Relaxed point defects in AlNbBr8 (Cmcm)

Each is one defect in a periodic cell, named by the atoms that it adds and removes. Nearby atoms may have rearranged, and its site needn't be the most stable one. Unless it was free, the lattice is the bulk crystal's, which may come from another functional.

Br in place of one Nb atom (Al6Br49Nb5, charge +1, atomic moments summing to 0.7 μB), loosely relaxed in r2SCAN+rVV10:
60
Lattice="8.1933 0 -8.5735 4.0967 8.9931 8.5735 4.0967 -8.9931 8.5735" pbc="T T T"
Br 8.12 2.144 -4.6
Br 8.16 -2.208 -3.88
Br 10.434 0.444 -2.532
Br 10.533 4.194 -2.458
Br 5.972 0.343 -2.204
Al 8.096 -3.315 -1.903
Br 9.919 -4.804 -1.746
Br 11.977 -1.855 -0.348
Br 3.958 -2.38 -0.226
Br 8.028 -1.987 -0.078
Br 8.332 2.111 -0.12
Br 12.172 2.367 0.006
Br 12.402 -6.821 0.258
Br 4.129 2.265 0.269
Al 8.454 3.299 1.768
Br 10.192 8.517 2.04
Al 12.274 -5.495 2.128
Br 5.694 -4.32 2.102
Br 12.27 -1.577 2.141
Br 10.226 4.789 2.052
Nb 8.348 6.984 2.094
Br 10.385 -4.155 2.16
Nb 3.953 -2.014 2.209
Br 6.613 4.671 2.18
Br 2.111 -0.484 2.259
Br 5.82 -0.518 2.255
Br 10.328 0.09 2.631
Br 8.557 1.751 3.578
Br 4.147 2.409 3.723
Br 8.196 -6.659 3.986
Br 12.41 2.423 4.285
Br 8.373 6.568 4.52
Br 4.006 -2.558 4.625
Br 8.166 -2.174 4.566
Br 12.606 -1.945 4.645
Nb 4.082 1.966 6.148
Br 5.976 0.462 6.175
Br 5.967 4.111 6.231
Al 4.18 5.671 6.188
Br 6.369 -8.665 6.387
Nb 8.216 -7.131 6.408
Br 10.018 -4.924 6.407
Br 6.399 -4.93 6.463
Al 8.205 -3.419 6.456
Br 10.394 0.45 6.633
Br 10.4 4.116 6.645
Nb 12.274 1.975 6.702
Br 14.122 0.453 6.805
Br 4.157 6.853 8.122
Br 12.349 -2.503 8.244
Br 8.231 -2.223 8.385
Br 12.169 2.361 9.138
Br 7.863 1.701 9.325
Br 6.056 0.073 10.271
Br 5.979 -4.154 10.683
Br 10.583 -0.507 10.682
Br 6.179 4.774 10.739
Al 7.95 3.3 11.092
Br 8.322 -2.059 12.886
Br 8.043 2.163 13.013

Br in place of one Nb atom (Al6Br49Nb5, charge -1, atomic moments summing to 0.8 μB), relaxed in r2SCAN+rVV10:
60
Lattice="8.1933 0 -8.5735 4.0967 8.9931 8.5735 4.0967 -8.9931 8.5735" pbc="T T T"
Br 8.192 2.017 -4.589
Br 8.167 -2.133 -4.066
Br 5.955 0.356 -2.255
Br 10.452 0.435 -2.334
Br 9.957 -4.846 -2.09
Al 8.144 -3.337 -2.144
Br 10.525 4.126 -2.129
Br 8.11 -2.072 -0.279
Br 4.09 -2.334 -0.228
Br 8.193 2.044 0.177
Br 12.299 -7.005 0.259
Br 4.187 2.234 0.286
Br 12.262 2.195 0.266
Al 8.208 3.314 2.049
Br 6.403 4.833 2.041
Al 12.283 -5.642 2.111
Br 10.39 -4.317 2.123
Br 10.01 4.837 2.058
Nb 8.189 7.036 2.079
Br 10.02 8.583 2.104
Br 5.881 -4.154 2.182
Nb 4.091 -1.957 2.219
Br 12.283 -1.692 2.168
Br 5.959 -0.453 2.239
Br 2.26 -0.409 2.235
Br 10.133 -0.299 2.246
Br 8.104 -6.678 3.984
Br 8.198 2.103 3.967
Br 12.3 2.302 4.022
Br 4.195 2.47 3.97
Br 8.136 -2.216 4.523
Br 8.182 6.594 4.515
Br 4.094 -2.417 4.653
Br 12.33 -2.076 4.674
Br 6.008 0.432 6.326
Nb 8.197 -7.111 6.414
Br 10.012 -4.941 6.364
Al 8.205 -3.418 6.427
Nb 4.126 1.93 6.384
Br 10.431 4.137 6.39
Br 6.34 -8.636 6.458
Br 6.396 -4.936 6.54
Br 14.118 0.446 6.548
Br 10.38 0.454 6.476
Nb 12.26 1.953 6.468
Al 4.146 5.636 6.475
Br 5.95 4.11 6.555
Br 12.297 -2.357 8.21
Br 4.055 -1.997 8.228
Br 8.26 -2.146 8.288
Br 4.118 6.896 8.361
Br 8.191 2.049 8.918
Br 12.194 2.403 8.898
Br 5.975 -4.301 10.665
Br 10.418 -0.452 10.669
Br 6.282 -0.307 10.693
Al 8.177 3.315 10.799
Br 6.371 4.833 10.762
Br 8.2 2.106 12.71
Br 8.285 -2.149 13.147

Al in place of one Br atom (Al7Br47Nb6, charge +2, atomic moments summing to 1.8 μB), loosely relaxed in r2SCAN+rVV10:
60
Lattice="8.1933 0 -8.5735 4.0967 8.9931 8.5735 4.0967 -8.9931 8.5735" pbc="T T T"
Br 7.843 2.142 -4.272
Br 8.183 -2.157 -3.923
Br 10.374 0.437 -2.355
Br 10.033 -4.871 -1.979
Al 8.204 -3.352 -2.006
Br 5.805 0.419 -2.034
Br 10.529 4.108 -1.926
Br 3.91 -2.339 -0.356
Br 8.238 -2.066 -0.136
Br 8.217 2.064 0.223
Br 3.957 2.309 0.416
Br 12.456 -6.958 0.491
Br 5.709 -4.343 1.849
Br 10.493 -4.124 1.874
Nb 12.28 -2.196 2.101
Nb 3.983 -2.032 2.086
Br 5.834 -0.522 2.117
Al 8.283 3.3 2.118
Br 10.081 4.835 2.134
Br 6.465 4.819 2.193
Nb 8.254 7.011 2.208
Br 10.098 8.546 2.225
Br 2.153 -0.51 2.284
Al 12.153 -5.769 2.361
Br 10.768 -0.754 3.196
Br 4.134 2.441 3.797
Br 8.367 2.031 3.994
Br 12.363 2.302 4.141
Br 8.11 -6.376 4.183
Br 4.04 -2.658 4.475
Br 7.916 -2.266 4.453
Br 8.273 6.564 4.635
Br 6.036 0.432 6.116
Nb 3.972 2.032 6.228
Br 6.22 -8.541 6.415
Al 7.92 -3.329 6.428
Br 5.895 4.035 6.548
Nb 8.076 -7.036 6.562
Br 10.514 0.375 6.591
Br 14.237 0.419 6.618
Nb 12.365 1.925 6.587
Br 10.525 4.076 6.562
Al 4.168 5.651 6.552
Br 6.15 -4.805 6.716
Br 9.79 -4.671 6.778
Br 4.264 -1.804 8.223
Br 12.324 -2.347 8.326
Br 7.957 -1.784 8.262
Br 4.114 6.954 8.382
Al 6.112 0.093 8.538
Br 8.001 1.778 8.815
Br 4.35 1.738 8.912
Br 12.317 2.301 9.038
Br 6.18 4.719 10.568
Al 7.966 3.251 10.736
Br 10.486 -0.451 10.83
Br 6.133 -0.583 10.901
Br 5.687 -4.083 11.367
Br 8.095 2.019 12.601
Br 8.268 -2.21 13.178

Al in place of one Br atom (Al7Br47Nb6, charge +3, atomic moments summing to 0.9 μB), loosely relaxed in r2SCAN+rVV10:
60
Lattice="8.1933 0 -8.5735 4.0967 8.9931 8.5735 4.0967 -8.9931 8.5735" pbc="T T T"
Br 7.849 2.177 -4.245
Br 8.215 -2.095 -3.908
Br 10.408 0.501 -2.41
Br 10.032 -4.886 -2.028
Al 8.215 -3.354 -2.027
Br 5.794 0.444 -1.985
Br 10.619 4.026 -1.864
Br 3.898 -2.375 -0.368
Br 8.261 -2.081 -0.145
Br 8.281 2.077 0.191
Br 3.915 2.353 0.442
Br 12.425 -6.968 0.502
Br 5.695 -4.353 1.869
Br 10.461 -4.12 1.868
Br 5.847 -0.533 2.044
Nb 12.234 -2.188 2.103
Nb 3.984 -2.035 2.066
Al 8.304 3.295 2.107
Br 2.155 -0.5 2.24
Br 6.477 4.798 2.169
Br 10.1 4.821 2.191
Nb 8.27 7.015 2.215
Br 10.097 8.562 2.249
Al 12.121 -5.77 2.36
Br 10.717 -0.733 3.173
Br 4.264 2.368 3.826
Br 8.311 1.989 3.967
Br 12.346 2.262 4.119
Br 8.111 -6.373 4.201
Br 4.041 -2.602 4.47
Br 7.891 -2.216 4.473
Br 8.26 6.566 4.639
Br 6.025 0.44 6.128
Nb 4.001 2.067 6.176
Br 6.214 -8.529 6.438
Al 7.894 -3.325 6.423
Br 5.929 4.009 6.538
Br 10.527 4.085 6.517
Nb 8.063 -7.017 6.578
Br 10.504 0.366 6.595
Br 14.223 0.411 6.619
Nb 12.355 1.921 6.577
Al 4.247 5.681 6.578
Br 6.121 -4.789 6.706
Br 9.77 -4.644 6.799
Br 4.244 -1.777 8.225
Br 12.377 -2.376 8.337
Br 7.931 -1.775 8.283
Br 4.105 6.938 8.415
Al 6.158 0.067 8.572
Br 4.346 1.732 8.84
Br 7.978 1.773 8.819
Br 12.303 2.318 9.021
Br 6.174 4.715 10.609
Br 10.491 -0.466 10.807
Al 7.956 3.245 10.776
Br 6.083 -0.578 10.939
Br 5.664 -4.076 11.352
Br 8.093 1.972 12.608
Br 8.252 -2.271 13.169

Al in place of one Br atom (Al7Br47Nb6, charge +1, atomic moments summing to 0.9 μB), loosely relaxed in r2SCAN+rVV10:
60
Lattice="8.1933 0 -8.5735 4.0967 8.9931 8.5735 4.0967 -8.9931 8.5735" pbc="T T T"
Br 8.088 2.314 -4.392
Br 8.15 -2.22 -3.937
Br 10.335 0.375 -2.337
Br 5.963 0.482 -2.114
Br 9.929 -4.925 -1.964
Al 8.117 -3.4 -2.011
Br 10.54 4.149 -1.974
Br 3.91 -2.302 -0.36
Br 8.113 -2.106 -0.157
Br 8.249 2.039 0.277
Br 12.369 -6.868 0.404
Br 12.35 2.001 0.385
Br 4.014 2.25 0.376
Nb 12.624 -1.835 1.679
Br 5.65 -4.398 1.789
Br 10.591 -3.905 2.075
Nb 3.981 -2.042 2.087
Al 12.226 -5.555 2.232
Br 5.86 -0.571 2.172
Al 8.257 3.272 2.174
Br 6.471 4.822 2.191
Br 10.069 4.798 2.179
Nb 8.285 7.011 2.209
Br 10.131 8.549 2.223
Br 2.158 -0.507 2.309
Br 10.724 -0.528 2.366
Br 4.107 2.35 3.833
Br 8.264 -6.358 4.12
Br 8.254 2.007 4.052
Br 12.286 2.285 4.156
Br 4.059 -2.731 4.443
Br 8.295 6.58 4.638
Br 8.088 -2.109 4.655
Br 6.343 -8.537 6.341
Nb 3.911 2.015 6.271
Br 5.911 0.339 6.376
Nb 8.191 -7.014 6.501
Br 6.281 -4.869 6.622
Al 7.998 -3.286 6.572
Br 10.419 0.335 6.585
Br 14.159 0.381 6.635
Nb 12.276 1.878 6.596
Br 5.936 3.955 6.558
Br 10.43 4.03 6.558
Al 4.247 5.602 6.553
Br 9.871 -4.681 6.788
Br 4.03 -2.432 7.885
Br 12.366 -2.371 8.336
Br 4.135 6.927 8.371
Br 7.866 -1.946 8.498
Al 5.712 0.109 8.802
Br 12.278 2.287 9.039
Br 7.811 1.609 9.059
Br 6.152 4.735 10.565
Br 10.518 -0.451 10.813
Al 7.904 3.234 10.823
Br 5.877 -3.976 10.901
Br 6.088 -0.53 11.566
Br 8.119 2.184 12.791
Br 8.48 -2.263 13.187

Al in place of one Nb atom (Al7Br48Nb5, charge -2), relaxed in r2SCAN+rVV10:
60
Lattice="8.1933 0 -8.5735 4.0967 8.9931 8.5735 4.0967 -8.9931 8.5735" pbc="T T T"
Br 8.253 1.731 -4.548
Br 8.262 -2.197 -4.055
Br 10.446 4.124 -2.321
Br 5.947 0.372 -2.227
Al 8.242 -3.346 -2.096
Br 10.037 -4.867 -1.984
Br 10.438 0.395 -1.92
Br 4.161 -2.342 -0.314
Br 8.21 -2.033 -0.26
Br 12.277 -2.305 0.1
Br 8.05 2.224 0.208
Br 12.22 -7.257 0.261
Br 4.23 2.275 0.291
Br 12.222 2.624 0.317
Al 12.289 -5.898 2.144
Br 6.006 -4.07 2.127
Nb 4.161 -1.932 2.137
Al 12.296 -1.204 2.14
Br 2.283 -0.449 2.092
Br 6.016 -0.413 2.128
Nb 8.127 7.064 2.149
Br 10.347 -4.684 2.177
Br 10.356 0.046 2.17
Al 8.072 3.366 2.154
Br 6.291 4.919 2.151
Br 9.901 4.863 2.178
Br 10.007 8.544 2.197
Br 8.065 -6.699 4.002
Br 12.342 2.607 3.963
Br 4.168 2.13 4.083
Br 8.005 2.184 4.076
Br 12.334 -2.299 4.182
Br 8.152 -2.118 4.545
Br 4.128 -2.324 4.581
Br 8.13 6.646 4.599
Br 10.46 0.415 6.13
Br 14.134 0.398 6.195
Br 9.985 -4.887 6.328
Nb 12.308 1.937 6.319
Nb 8.194 -7.08 6.432
Al 8.19 -3.344 6.44
Br 5.881 4.161 6.382
Al 4.047 5.646 6.375
Br 6.338 -8.613 6.512
Nb 4.075 1.933 6.539
Br 10.503 4.164 6.479
Br 6.398 -4.889 6.557
Br 5.924 0.415 6.746
Br 12.259 -2.315 8.278
Br 8.233 -2.109 8.329
Br 4.025 6.794 8.334
Br 12.232 2.139 8.775
Br 8.394 2.183 8.78
Br 6.046 -4.7 10.685
Br 10.374 -0.404 10.737
Br 6.023 0.075 10.693
Al 8.326 3.366 10.701
Br 6.491 4.856 10.676
Br 8.347 2.228 12.649
Br 8.184 -2.03 13.116

Al in place of one Nb atom (Al7Br48Nb5, charge -1, atomic moments summing to 0.8 μB), relaxed in r2SCAN+rVV10:
60
Lattice="8.1933 0 -8.5735 4.0967 8.9931 8.5735 4.0967 -8.9931 8.5735" pbc="T T T"
Br 8.107 1.962 -4.579
Br 8.255 -2.148 -4.027
Br 10.421 4.107 -2.278
Br 5.96 0.363 -2.243
Al 8.259 -3.348 -2.103
Br 10.071 -4.859 -2.042
Br 10.381 0.411 -2.012
Br 4.146 -2.341 -0.306
Br 8.242 -2.075 -0.236
Br 12.344 -7.119 0.226
Br 4.175 2.243 0.246
Br 8.058 2.153 0.261
Br 12.218 2.518 0.312
Br 12.101 -2.495 0.387
Br 10.518 -4.429 1.946
Al 12.485 -5.795 2.089
Br 5.97 -4.106 2.134
Nb 4.149 -1.944 2.144
Br 2.273 -0.443 2.131
Br 6.014 -0.433 2.144
Br 6.293 4.904 2.128
Br 9.921 4.853 2.14
Nb 8.133 7.049 2.135
Al 8.087 3.361 2.17
Br 10.019 8.538 2.163
Br 10.309 0.017 2.269
Al 12.213 -1.213 2.43
Br 8.213 -6.621 3.942
Br 12.368 2.525 3.978
Br 4.156 2.169 4.052
Br 8.035 2.211 4.112
Br 12.294 -2.334 4.419
Br 8.203 -2.143 4.513
Br 4.139 -2.342 4.591
Br 8.136 6.617 4.581
Br 10.467 0.427 6.23
Br 14.158 0.404 6.299
Br 6.352 -8.601 6.357
Nb 8.215 -7.082 6.387
Br 10.005 -4.886 6.399
Al 8.196 -3.359 6.414
Nb 12.32 1.94 6.363
Br 5.844 4.146 6.385
Al 4.018 5.644 6.365
Br 6.398 -4.902 6.46
Nb 4.054 1.923 6.503
Br 10.529 4.153 6.467
Br 5.902 0.385 6.657
Br 12.241 -2.329 8.266
Br 8.175 -2.112 8.297
Br 4.022 6.844 8.293
Br 8.308 2.173 8.745
Br 12.278 2.222 8.822
Br 5.974 -0.108 10.588
Br 10.385 -0.408 10.725
Al 8.269 3.351 10.67
Br 6.452 4.863 10.694
Br 6.193 -4.558 10.752
Br 8.278 2.134 12.572
Br 8.142 -2.063 13.085

Nb in place of one Br atom (Al6Br47Nb7, charge +2, atomic moments summing to 1.7 μB), relaxed in r2SCAN+rVV10:
60
Lattice="8.1933 0 -8.5735 4.0967 8.9931 8.5735 4.0967 -8.9931 8.5735" pbc="T T T"
Br 6.207 -0.219 -5.961
Br 8.43 2.24 -4.676
Br 8.367 -2.256 -4.069
Br 6.122 0.545 -2.328
Br 10.523 0.534 -2.323
Al 8.311 -3.348 -2.1
Br 10.053 -4.964 -2.043
Br 10.472 4.244 -2.007
Br 4.232 -2.155 -0.294
Br 8.264 -1.972 -0.311
Br 12.151 7.183 -0.248
Br 12.124 -7.198 0.137
Br 8.289 2.108 0.275
Br 12.331 2.307 0.282
Br 4.234 2.167 0.505
Al 12.271 -5.68 1.932
Br 10.472 -4.205 1.853
Nb 12.358 -1.937 1.914
Br 10.118 5.035 1.885
Br 6.559 5.068 1.9
Br 6.029 -4.136 1.986
Nb 8.391 7.19 2.047
Br 10.558 -0.374 2.097
Al 8.307 3.499 2.067
Nb 4.25 -1.918 2.171
Br 2.376 -0.409 2.325
Br 6.094 -0.373 2.257
Br 12.334 2.461 3.84
Br 8.289 2.42 4.047
Br 4.234 2.729 4.031
Br 12.459 -2.612 4.29
Br 8.384 -2.115 4.305
Br 8.37 6.693 4.541
Br 4.309 -2.484 4.578
Br 6.683 -5.055 6.048
Br 14.256 0.378 6.03
Br 6.675 -8.474 6.063
Br 10.095 -5.006 6.131
Al 8.355 -3.326 6.179
Br 10.424 0.467 6.213
Nb 12.284 1.977 6.24
Br 6.038 0.536 6.294
Nb 4.184 2.048 6.409
Al 4.047 5.75 6.421
Br 10.624 4.077 6.624
Nb 8.407 -6.967 6.729
Br 5.904 4.355 6.672
Br 4.018 -2.243 8.049
Br 12.403 -1.989 8.011
Br 8.313 -2.213 8.12
Nb 14.042 -0.128 8.662
Br 8.238 2.08 8.742
Br 12.462 1.925 8.907
Br 5.908 -4.263 10.156
Br 6.065 -0.484 10.513
Al 8.285 3.366 10.602
Br 6.509 4.927 10.627
Br 10.543 -0.37 10.699
Br 8.287 2.161 12.522
Br 8.25 -2.049 13.093

Nb in place of one Br atom (Al6Br47Nb7, charge +3, atomic moments summing to 0.9 μB), relaxed in r2SCAN+rVV10:
60
Lattice="8.1933 0 -8.5735 4.0967 8.9931 8.5735 4.0967 -8.9931 8.5735" pbc="T T T"
Br 6.227 -0.292 -5.986
Br 8.403 2.194 -4.702
Br 8.349 -2.319 -4.077
Br 6.143 0.548 -2.305
Br 10.533 0.554 -2.324
Al 8.31 -3.35 -2.082
Br 10.048 -4.995 -2.043
Br 10.425 4.287 -1.99
Br 4.247 -2.177 -0.284
Br 8.263 -1.973 -0.304
Br 12.108 7.246 -0.261
Br 12.082 -7.216 0.104
Br 8.285 2.114 0.283
Br 12.304 2.332 0.295
Br 4.245 2.179 0.508
Br 10.427 -4.233 1.839
Al 12.237 -5.682 1.941
Nb 12.351 -1.966 1.861
Br 6.564 5.071 1.921
Br 10.104 5.058 1.89
Br 6.057 -4.14 2.01
Br 10.565 -0.399 2.073
Al 8.311 3.486 2.08
Nb 8.356 7.166 2.128
Nb 4.27 -1.917 2.18
Br 2.385 -0.416 2.321
Br 6.104 -0.365 2.253
Br 12.297 2.47 3.82
Br 8.306 2.451 4.079
Br 4.234 2.79 4.065
Br 12.471 -2.632 4.236
Br 8.409 -2.08 4.321
Br 4.341 -2.48 4.584
Br 8.337 6.692 4.578
Br 14.248 0.389 5.965
Br 6.675 -8.462 6.079
Br 6.701 -5.05 6.06
Br 10.103 -5.021 6.096
Al 8.375 -3.325 6.169
Br 10.448 0.483 6.238
Nb 12.301 1.991 6.185
Br 6.028 0.572 6.319
Nb 4.178 2.076 6.427
Al 4.013 5.759 6.39
Br 10.634 4.046 6.639
Nb 8.424 -6.965 6.737
Br 5.878 4.418 6.735
Br 3.988 -2.278 8.009
Br 12.439 -1.947 8.045
Br 8.367 -2.236 8.128
Nb 14.05 -0.081 8.611
Br 8.274 2.073 8.76
Br 12.493 1.914 8.91
Br 5.881 -4.316 10.087
Br 6.058 -0.52 10.447
Al 8.313 3.366 10.619
Br 10.525 -0.39 10.722
Br 6.532 4.909 10.65
Br 8.318 2.149 12.538
Br 8.229 -2.009 13.087

Nb in place of one Br atom (Al6Br47Nb7, charge +1, atomic moments summing to 2.6 μB), loosely relaxed in r2SCAN+rVV10:
60
Lattice="8.1933 0 -8.5735 4.0967 8.9931 8.5735 4.0967 -8.9931 8.5735" pbc="T T T"
Br 8.36 2.163 -4.779
Br 8.345 -2.269 -4.056
Br 6.077 0.535 -2.373
Br 10.492 0.539 -2.327
Al 8.293 -3.391 -2.096
Br 10.099 -4.948 -1.997
Br 10.466 4.254 -1.987
Br 4.234 -2.165 -0.308
Br 8.295 -2.001 -0.309
Br 12.157 -7.089 0.018
Br 8.313 2.064 0.273
Br 12.309 2.303 0.31
Br 4.26 2.245 0.604
Br 6.581 4.993 1.822
Al 12.252 -5.652 1.894
Br 10.46 -4.172 1.86
Nb 12.36 -1.931 1.93
Br 10.116 5.016 1.933
Br 6.025 -4.125 1.985
Nb 4.241 -1.916 2.142
Br 10.567 -0.366 2.144
Al 8.363 3.422 2.073
Br 6.092 -0.383 2.234
Nb 8.261 7.082 2.217
Br 2.36 -0.412 2.276
Br 10.258 8.658 2.364
Br 12.414 2.439 3.925
Br 8.273 2.398 4.074
Br 4.224 2.732 4.064
Br 12.454 -2.603 4.308
Br 8.369 -2.075 4.343
Br 4.288 -2.46 4.562
Br 8.307 6.635 4.616
Br 14.33 0.286 5.768
Br 6.657 -5.016 6.042
Br 10.122 -4.96 6.147
Br 6.621 -8.493 6.214
Al 8.359 -3.351 6.191
Br 10.525 0.442 6.311
Br 6.012 0.527 6.309
Nb 12.459 1.886 6.399
Nb 4.159 2.041 6.436
Al 4.055 5.754 6.39
Br 10.649 4.03 6.619
Br 5.894 4.346 6.718
Nb 8.388 -6.896 6.807
Br 4.026 -2.219 8.061
Br 8.301 -2.206 8.133
Br 12.471 -1.875 8.105
Br 3.937 7.278 8.183
Nb 14.052 0.183 8.294
Br 8.234 2.084 8.732
Br 12.411 2.027 9.016
Br 5.897 -4.233 10.178
Br 6.059 -0.465 10.543
Al 8.28 3.376 10.59
Br 6.498 4.923 10.627
Br 10.485 -0.406 10.794
Br 8.355 2.168 12.496
Br 8.271 -2.207 12.968

Nb in place of one Al atom (Al5Br48Nb7, charge +2), loosely relaxed in r2SCAN+rVV10:
60
Lattice="8.1933 0 -8.5735 4.0967 8.9931 8.5735 4.0967 -8.9931 8.5735" pbc="T T T"
Br 8.185 2.151 -4.527
Br 8.186 -2.058 -3.968
Br 10.028 -4.864 -2.154
Al 8.216 -3.337 -2.103
Br 5.966 0.375 -2.12
Br 10.436 0.422 -2.15
Br 10.456 4.121 -2.123
Br 4.088 -2.36 -0.279
Br 8.269 -2.135 -0.172
Br 12.287 -6.852 0.268
Br 8.209 2.056 0.269
Br 4.072 2.29 0.291
Br 12.314 2.378 0.275
Br 10.224 -4.207 2.118
Nb 12.283 -1.617 2.136
Al 8.224 3.337 2.144
Br 6.404 4.846 2.123
Br 10.019 4.868 2.116
Nb 8.189 7.032 2.129
Br 10.064 8.559 2.129
Nb 12.294 -5.426 2.154
Br 5.882 -4.149 2.163
Nb 4.099 -1.962 2.158
Br 2.223 -0.434 2.161
Br 5.951 -0.436 2.163
Br 10.412 -0.201 2.153
Br 8.227 -6.689 3.987
Br 8.233 2.095 4.042
Br 4.097 2.334 3.969
Br 12.274 2.383 4.018
Br 12.3 -2.497 4.408
Br 8.267 -2.132 4.529
Br 4.09 -2.348 4.606
Br 8.203 6.629 4.564
Br 6.327 -8.615 6.392
Nb 8.196 -7.109 6.425
Br 6.382 -4.9 6.366
Al 8.189 -3.371 6.427
Br 5.956 0.397 6.394
Br 14.148 0.423 6.443
Nb 4.124 1.94 6.419
Nb 12.268 1.942 6.446
Br 5.88 4.136 6.385
Al 4.07 5.654 6.393
Br 10 -4.894 6.495
Br 10.438 0.397 6.465
Br 10.506 4.133 6.481
Br 12.295 -2.344 8.254
Br 8.114 -2.128 8.324
Br 4.102 6.936 8.257
Br 4.112 -2.446 8.423
Br 8.153 2.09 8.818
Br 12.295 2.34 8.896
Br 6.187 -4.251 10.7
Br 10.434 -0.434 10.701
Br 5.976 -0.218 10.724
Al 8.159 3.335 10.714
Br 6.365 4.867 10.739
Br 8.168 2.056 12.59
Br 8.114 -2.139 13.035

Nb in place of one Al atom (Al5Br48Nb7, charge +1, atomic moments summing to 0.8 μB), loosely relaxed in r2SCAN+rVV10:
60
Lattice="8.1933 0 -8.5735 4.0967 8.9931 8.5735 4.0967 -8.9931 8.5735" pbc="T T T"
Br 8.188 2.382 -4.582
Br 8.175 -2.085 -4.026
Br 9.987 -4.861 -2.166
Br 10.425 0.421 -2.166
Al 8.179 -3.334 -2.138
Br 5.977 0.387 -2.145
Br 10.499 4.123 -2.107
Br 4.085 -2.36 -0.276
Br 8.198 -2.079 -0.25
Br 12.29 -6.612 0.314
Br 8.203 2.059 0.262
Br 4.077 2.287 0.292
Br 12.316 2.34 0.286
Br 10.055 -4.064 2.129
Nb 12.287 -1.898 2.136
Br 10.45 -0.369 2.146
Al 8.216 3.326 2.14
Br 6.405 4.851 2.119
Br 10.011 4.86 2.112
Nb 8.199 7.041 2.124
Br 10.061 8.578 2.125
Nb 12.296 -5.044 2.152
Br 5.881 -4.143 2.163
Nb 4.088 -1.953 2.163
Br 2.227 -0.416 2.165
Br 5.952 -0.44 2.166
Br 8.219 -6.69 3.987
Br 8.219 2.098 4.042
Br 4.109 2.34 3.985
Br 12.271 2.349 4.007
Br 12.299 -2.764 4.441
Br 8.217 -2.104 4.543
Br 4.086 -2.355 4.609
Br 8.207 6.627 4.562
Br 6.318 -8.605 6.416
Nb 8.196 -7.109 6.425
Br 6.397 -4.902 6.375
Al 8.189 -3.358 6.427
Br 5.957 0.378 6.41
Br 10.437 0.382 6.448
Nb 4.121 1.921 6.429
Nb 12.273 1.927 6.436
Br 5.902 4.123 6.41
Al 4.107 5.657 6.43
Br 9.986 -4.896 6.488
Br 14.161 0.426 6.457
Br 10.484 4.122 6.458
Br 12.298 -2.348 8.25
Br 8.165 -2.094 8.304
Br 4.115 6.911 8.314
Br 4.11 -2.739 8.401
Br 8.168 2.091 8.817
Br 12.279 2.34 8.882
Br 6.351 -4.088 10.708
Br 5.939 -0.378 10.718
Br 10.431 -0.439 10.701
Al 8.167 3.323 10.716
Br 6.372 4.858 10.74
Br 8.177 2.06 12.596
Br 8.179 -2.091 13.11
